Relaxed structures from a DFT study of a neutral As atom on Ge's site in Cl-covered Ge(001)-2×1

They can include metastable forms and reference structures, such as a clean host or a free molecule. Learned potentials proposed many of the starting structures, and made any amorphous part.

A slab (AsCl8Ge111H16, net moment 0.6 μB), relaxed in r2SCAN+rVV10 with the first 32 atoms held:
136
Lattice="11.3144 0 0 0 11.3144 0 0 0 35" pbc="T T F"
H 3.415 0.586 6
H 9.072 0.586 6
H 5.071 2.242 6
H 10.728 2.242 6
H 0.586 3.415 6
H 6.244 3.415 6
H 2.242 5.071 6
H 7.899 5.071 6
H 3.415 6.244 6
H 9.072 6.244 6
H 5.071 7.899 6
H 10.728 7.899 6
H 0.586 9.072 6
H 6.244 9.072 6
H 2.242 10.728 6
H 7.899 10.728 6
Ge 4.243 1.414 7
Ge 9.9 1.414 7
Ge 1.414 4.243 7
Ge 7.072 4.243 7
Ge 4.243 7.072 7
Ge 9.9 7.072 7
Ge 1.414 9.9 7
Ge 7.072 9.9 7
Ge 0 0 8.414
Ge 5.657 0 8.414
Ge 2.829 2.829 8.414
Ge 8.486 2.829 8.414
Ge 0 5.657 8.414
Ge 5.657 5.657 8.414
Ge 2.829 8.486 8.414
Ge 8.486 8.486 8.414
Ge 1.415 1.415 9.821
Ge 7.075 1.414 9.825
Ge 4.244 4.244 9.821
Ge 9.899 4.242 9.821
Ge 1.414 7.075 9.824
Ge 7.072 7.072 9.816
Ge 4.242 9.899 9.821
Ge 9.901 9.901 9.826
Ge 2.831 0 11.23
Ge 8.492 0.006 11.241
Ge 0.001 2.83 11.23
Ge 5.647 2.824 11.235
Ge 2.824 5.646 11.235
Ge 8.495 5.675 11.229
Ge 0.006 8.491 11.241
Ge 5.675 8.494 11.229
Ge 7.106 4.218 12.625
Ge 4.218 7.106 12.625
Ge 4.243 1.406 12.652
Ge 9.909 1.424 12.65
Ge 1.406 4.242 12.652
Ge 9.908 7.074 12.654
Ge 1.424 9.908 12.65
Ge 7.075 9.907 12.654
Ge 0.018 0.018 14.068
Ge 5.66 0.002 14.07
Ge 2.824 2.824 14.054
Ge 8.51 2.839 14.084
Ge 0.002 5.66 14.071
As 5.675 5.674 14.064
Ge 2.84 8.51 14.084
Ge 8.498 8.498 14.061
Ge 1.425 1.424 15.509
Ge 7.084 1.417 15.466
Ge 4.225 4.225 15.483
Ge 9.918 4.254 15.512
Ge 1.418 7.084 15.466
Ge 7.114 7.113 15.539
Ge 4.254 9.917 15.512
Ge 9.914 9.914 15.465
Ge 2.841 0.018 16.936
Ge 8.504 0.012 16.873
Ge 0.018 2.841 16.936
Ge 5.688 2.841 16.875
Ge 2.842 5.687 16.875
Ge 8.508 5.659 16.945
Ge 0.012 8.504 16.873
Ge 5.66 8.508 16.945
Ge 9.894 1.407 18.319
Ge 4.279 1.457 18.316
Ge 7.065 4.237 18.329
Ge 1.457 4.278 18.316
Ge 4.237 7.065 18.329
Ge 9.94 7.114 18.321
Ge 1.407 9.894 18.319
Ge 7.114 9.939 18.321
Ge 5.71 0.056 19.732
Ge 8.476 2.814 19.738
Ge 2.881 2.881 19.734
Ge 5.644 5.644 19.742
Ge 0.056 5.71 19.732
Ge 2.814 8.476 19.738
Ge 8.536 8.536 19.736
Ge 11.302 11.302 19.734
Ge 1.434 1.434 21.053
Ge 9.923 4.264 21.052
Ge 7.092 7.092 21.058
Ge 4.264 9.923 21.052
Ge 7.091 1.435 21.242
Ge 4.261 4.261 21.244
Ge 1.435 7.091 21.242
Ge 9.92 9.92 21.241
Ge 2.85 0.022 22.435
Ge 0.022 2.85 22.435
Ge 8.509 5.678 22.436
Ge 5.678 8.509 22.436
Ge 8.508 0.023 22.692
Ge 5.68 2.851 22.695
Ge 2.851 5.68 22.695
Ge 0.023 8.508 22.691
Ge 4.197 1.369 23.99
Ge 9.991 1.503 23.991
Ge 1.369 4.196 23.989
Ge 7.162 4.334 23.993
Ge 9.856 7.026 23.989
Ge 4.335 7.161 23.993
Ge 7.027 9.855 23.989
Ge 1.504 9.991 23.991
Ge 0.55 0.549 25.247
Ge 2.327 2.326 25.247
Ge 9.035 3.377 25.245
Ge 10.813 5.155 25.244
Ge 6.21 6.209 25.248
Ge 7.987 7.986 25.246
Ge 3.378 9.034 25.244
Ge 5.155 10.812 25.244
Cl 0.02 0.02 27.263
Cl 5.689 0.032 27.258
Cl 8.509 2.847 27.261
Cl 2.862 2.861 27.26
Cl 0.033 5.689 27.258
Cl 5.679 5.679 27.263
Cl 2.846 8.507 27.26
Cl 8.524 8.523 27.258

A slab (AsCl7Ge111H16), relaxed in r2SCAN+rVV10 with the first 32 atoms held:
135
Lattice="11.3144 0 0 0 11.3144 0 0 0 35" pbc="T T F"
H 3.415 0.586 6
H 9.072 0.586 6
H 5.071 2.242 6
H 10.728 2.242 6
H 0.586 3.415 6
H 6.244 3.415 6
H 2.242 5.071 6
H 7.899 5.071 6
H 3.415 6.244 6
H 9.072 6.244 6
H 5.071 7.899 6
H 10.728 7.899 6
H 0.586 9.072 6
H 6.244 9.072 6
H 2.242 10.728 6
H 7.899 10.728 6
Ge 4.243 1.414 7
Ge 9.9 1.414 7
Ge 1.414 4.243 7
Ge 7.072 4.243 7
Ge 4.243 7.072 7
Ge 9.9 7.072 7
Ge 1.414 9.9 7
Ge 7.072 9.9 7
Ge 0 0 8.414
Ge 5.657 0 8.414
Ge 2.829 2.829 8.414
Ge 8.486 2.829 8.414
Ge 0 5.657 8.414
Ge 5.657 5.657 8.414
Ge 2.829 8.486 8.414
Ge 8.486 8.486 8.414
Ge 1.414 1.414 9.818
Ge 7.072 1.414 9.825
Ge 4.243 4.243 9.824
Ge 9.9 4.243 9.817
Ge 1.415 7.071 9.825
Ge 7.072 7.071 9.817
Ge 4.243 9.9 9.818
Ge 9.9 9.9 9.824
Ge 2.828 0 11.225
Ge 8.486 -0.001 11.238
Ge 0 2.828 11.225
Ge 5.657 2.829 11.238
Ge 2.829 5.657 11.238
Ge 8.486 5.657 11.225
Ge 0 8.485 11.238
Ge 5.657 8.485 11.225
Ge 4.237 1.409 12.644
Ge 9.905 1.419 12.644
Ge 1.409 4.237 12.644
Ge 7.076 4.249 12.644
Ge 4.25 7.076 12.644
Ge 9.894 7.065 12.644
Ge 1.419 9.905 12.644
Ge 7.066 9.894 12.643
Ge 0.007 0.007 14.057
Ge 2.821 2.821 14.057
Ge 8.492 2.836 14.054
Ge 11.306 5.649 14.055
Ge 5.666 5.666 14.059
Ge 2.836 8.492 14.055
Ge 8.477 8.477 14.056
Ge 5.649 11.306 14.055
Ge 7.07 1.415 15.444
Ge 4.243 4.243 15.447
Ge 1.415 7.069 15.444
Ge 9.899 9.899 15.444
Ge 1.414 1.414 15.493
Ge 9.899 4.242 15.49
Ge 7.073 7.073 15.499
Ge 4.242 9.899 15.49
Ge 8.484 0.001 16.845
Ge 5.657 2.828 16.85
Ge 0.001 8.484 16.845
Ge 11.313 2.829 16.914
Ge 2.828 5.656 16.85
Ge 8.49 5.654 16.918
Ge 5.654 8.49 16.918
Ge 2.829 11.312 16.914
Ge 4.265 1.438 18.296
Ge 9.875 1.387 18.292
Ge 7.048 4.215 18.296
Ge 1.439 4.265 18.296
Ge 4.215 7.048 18.297
Ge 9.935 7.092 18.296
Ge 1.387 9.874 18.292
Ge 7.092 9.935 18.295
Ge 5.689 0.044 19.719
Ge 8.454 2.788 19.709
Ge 2.854 2.854 19.708
Ge 5.623 5.623 19.704
Ge 0.044 5.689 19.719
Ge 2.788 8.453 19.709
Ge 8.524 8.524 19.69
Ge 11.283 11.282 19.707
Ge 1.409 1.409 21.034
Ge 9.906 4.231 21.019
Ge 7.079 7.079 20.998
Ge 4.231 9.906 21.02
Ge 7.073 1.423 21.238
Ge 4.236 4.236 21.206
Ge 1.423 7.072 21.238
Ge 9.899 9.899 21.209
Ge 11.309 2.823 22.415
Ge 8.494 5.667 22.371
Ge 5.667 8.493 22.371
Ge 2.823 11.309 22.416
Ge 5.651 2.853 22.68
Ge 2.854 5.651 22.68
Ge 11.302 8.49 22.672
Ge 8.49 11.302 22.673
Ge 7.099 4.418 23.942
Ge 4.419 7.098 23.943
Ge 4.175 1.348 23.964
Ge 9.952 1.486 23.979
Ge 1.348 4.174 23.964
Ge 9.812 6.99 23.951
Ge 6.989 9.812 23.951
Ge 1.486 9.951 23.979
Ge 0.521 0.52 25.234
Ge 2.304 2.304 25.219
Ge 8.958 3.385 25.192
Ge 10.778 5.126 25.204
Ge 7.869 7.869 25.17
Ge 3.386 8.958 25.191
Ge 5.126 10.778 25.204
As 6.091 6.09 25.465
Cl 2.859 2.859 27.225
Cl 8.406 2.898 27.217
Cl 11.301 5.664 27.221
Cl 2.897 8.406 27.216
Cl 8.408 8.409 27.191
Cl 5.664 11.3 27.222
Cl -0.001 11.313 27.256
